Relaxed point defects in Mg3Te2Se (Cc)

Each is one defect in a periodic cell, named by the atoms that it adds and removes. Nearby atoms may have rearranged, and its site needn't be the most stable one. Unless it was free, the lattice is the bulk crystal's, which may come from another functional.

One interstitial Li atom (LiMg24Se8Te16, charge -1), relaxed in r2SCAN+rVV10:
49
Lattice="-6.3751 6.6507 7.2232 -6.3751 -6.6507 7.2232 8.9692 -6.6507 7.2311" pbc="T T T"
Li 1.317 -1.072 1.874
Mg -1.298 -1.049 3.796
Mg 2.452 -3.474 3.896
Te 1.431 -0.901 4.508
Se -2.568 1.059 4.619
Te -2.423 -3.301 4.907
Mg 1.419 -5.751 7.125
Mg -2.558 0.971 7.195
Mg 1.59 -1.032 7.28
Mg -6.236 -1.117 7.375
Te -3.898 -5.655 7.935
Te 0.388 -3.363 8.007
Mg -2.418 -3.19 8.115
Se -3.826 -0.993 8.181
Te 0.038 1.093 8.213
Te 3.966 -5.576 8.271
Te -3.784 3.28 8.254
Mg -3.252 -4.826 10.616
Mg -0.492 -3.427 10.678
Mg -3.639 -1.254 10.756
Mg 0.02 -7.611 10.859
Mg 3.941 -5.5 11.044
Mg -7.71 -3.511 10.965
Mg 0.158 1.164 10.98
Mg 3.994 -10.132 11.089
Mg -7.444 1.138 11.104
Te 2.417 -3.293 11.744
Te -1.249 -9.901 11.825
Te 2.624 -7.813 11.837
Te -8.924 -1.156 11.756
Se -4.958 0.912 11.77
Se -1.137 -5.629 11.936
Te -5.165 -3.27 11.939
Te -1.124 -1.032 11.977
Mg 2.437 -12.357 14.306
Mg -1.2 -5.666 14.483
Mg 2.538 -3.292 14.472
Mg -8.683 -1.176 14.5
Mg -1.288 -9.839 14.6
Mg -5.106 -3.181 14.681
Mg -1.019 -1.167 14.712
Te 1.359 -10.058 15.424
Se -2.418 -7.697 15.48
Te 1.364 -5.544 15.544
Te -2.454 -3.395 15.521
Se -6.301 -1.033 15.472
Se 1.444 -1.144 15.565
Mg -2.599 -7.695 18.076
Se -3.774 -5.572 18.978

One interstitial Li atom (LiMg24Se8Te16, atomic moments summing to 0.2 μB), relaxed in r2SCAN+rVV10:
49
Lattice="-6.3751 6.6507 7.2232 -6.3751 -6.6507 7.2232 8.9692 -6.6507 7.2311" pbc="T T T"
Mg -1.357 -1.022 3.562
Mg 2.353 -3.341 3.855
Se -2.555 1.07 4.474
Te -2.588 -3.285 4.599
Te 1.227 -1.009 4.639
Mg -2.656 0.907 6.991
Mg 1.289 -5.694 7.189
Mg -6.318 -5.699 7.283
Mg -2.55 -3.168 7.371
Mg 1.453 -1.152 7.412
Mg -6.182 -1.126 7.433
Mg -6.403 3.43 7.378
Te -0.097 1.043 8.111
Te 3.888 -5.559 8.184
Te 0.08 -3.41 8.223
Te -3.731 -5.528 8.282
Se -3.747 -1.048 8.326
Te -3.75 3.201 8.266
Li -2.191 1.186 9.965
Mg 0.077 -7.703 10.816
Mg 3.957 -5.537 10.943
Mg -3.588 -5.505 11.048
Mg -7.596 -3.485 10.977
Mg -0.036 -3.408 11.002
Mg -3.844 -1.152 10.97
Mg -7.501 1.123 11.032
Te -1.105 -0.893 11.688
Te -1.33 -9.924 11.814
Se -1.144 -5.608 11.823
Te 2.612 -3.284 11.839
Se -5.02 1.036 11.804
Te 2.65 -7.76 11.901
Te -8.838 -1.166 11.859
Te -5.039 -3.35 12.052
Mg -1.202 -5.693 14.409
Mg -1.007 -1.068 14.47
Mg -1.292 -9.845 14.6
Mg -8.743 -1.14 14.635
Mg -5.053 -3.227 14.973
Te -2.312 -3.347 15.343
Te 1.366 -10.045 15.433
Se 1.387 -1.085 15.441
Se -2.475 -7.708 15.45
Te 1.366 -5.558 15.492
Se -6.321 -1.04 15.458
Mg -5.712 -5.037 18.022
Mg -2.449 -7.696 18.056
Mg -2.69 -3.489 18.101
Se -3.542 -5.683 19.18

One interstitial Li atom (LiMg48Se16Te32, charge +1), relaxed in r2SCAN+rVV10:
97
Lattice="5.0781 0 -14.4503 -15.3443 0 -0.0079 -7.6722 13.3014 -0.0039" pbc="T T T"
Mg -2.673 10.009 -14.378
Mg -13.844 12.179 -14.354
Mg -6.42 3.513 -14.312
Mg 1.216 3.488 -14.296
Mg -2.423 5.502 -14.296
Mg -10.103 5.557 -14.299
Mg -10.247 10.126 -14.305
Mg -6.233 12.185 -14.285
Te -7.661 1.104 -13.453
Te -11.509 7.798 -13.452
Te 0.039 1.117 -13.443
Te -3.813 3.241 -13.445
Te -11.495 3.299 -13.444
Se -7.67 5.579 -13.439
Se 0.01 5.606 -13.437
Te -3.855 7.719 -13.436
Te -15.348 9.947 -13.445
Te -7.615 9.927 -13.45
Se -11.458 12.236 -13.441
Se -3.729 12.231 -13.413
Li -16.648 12.201 -12.561
Mg -7.706 5.681 -10.844
Mg -0.031 5.666 -10.839
Mg -11.522 12.327 -10.845
Mg -3.973 12.316 -10.763
Mg 0.127 1.126 -10.667
Mg -11.567 3.189 -10.672
Mg -3.877 3.177 -10.672
Mg -3.697 7.739 -10.662
Mg -11.364 7.766 -10.676
Mg -7.734 9.818 -10.68
Mg -7.497 1.177 -10.624
Mg -15.368 9.775 -10.625
Se -5.077 1.055 -9.819
Se 2.56 1.084 -9.804
Te -8.933 3.392 -9.833
Te -1.25 3.384 -9.829
Te -12.778 5.539 -9.841
Te -5.113 5.514 -9.831
Se -8.934 7.707 -9.828
Se -1.265 7.694 -9.814
Te -12.747 10.038 -9.838
Te -5.1 9.992 -9.821
Te -16.63 12.187 -9.839
Te -8.928 12.177 -9.841
Mg -12.82 0.984 -7.214
Mg -5.128 0.978 -7.219
Mg -16.642 7.611 -7.222
Mg -8.976 7.622 -7.232
Mg -8.984 3.482 -7.056
Mg -1.318 3.48 -7.057
Mg -12.63 5.543 -7.066
Mg -4.961 5.523 -7.056
Mg -12.821 10.121 -7.062
Mg -8.797 12.182 -7.065
Mg -5.161 10.114 -7.046
Mg -16.464 12.184 -7.001
Te -10.206 1.123 -6.234
Te -2.529 1.122 -6.23
Te -14.025 3.284 -6.233
Te -6.354 3.263 -6.223
Se -10.199 5.589 -6.213
Se -2.53 5.588 -6.203
Te -14.043 7.776 -6.229
Te -6.373 7.76 -6.229
Te -17.859 9.919 -6.243
Te -10.188 9.921 -6.236
Se -14.023 12.24 -6.214
Se -6.361 12.237 -6.218
Mg -10.243 5.671 -3.621
Mg -2.572 5.68 -3.611
Mg -14.057 12.327 -3.613
Mg -6.404 12.33 -3.632
Mg -10.047 1.121 -3.459
Mg -2.403 1.127 -3.464
Mg -14.092 3.2 -3.471
Mg -6.417 3.175 -3.455
Mg -6.226 7.743 -3.464
Mg -13.9 7.768 -3.458
Mg -17.91 9.822 -3.47
Mg -10.273 9.819 -3.473
Te -7.622 10.02 -2.662
Se -7.618 1.057 -2.603
Se 0.043 1.072 -2.631
Te -11.459 3.368 -2.613
Te -3.785 3.386 -2.608
Te -15.315 5.539 -2.613
Te -7.644 5.521 -2.611
Se -11.467 7.706 -2.606
Se -3.796 7.725 -2.597
Te -15.282 10.036 -2.62
Te -19.141 12.178 -2.645
Te -11.45 12.181 -2.598
Mg -15.384 1.063 -0.081
Mg -7.64 0.968 -0.015
Mg -19.164 7.605 -0.026
Mg -11.529 7.612 -0.02
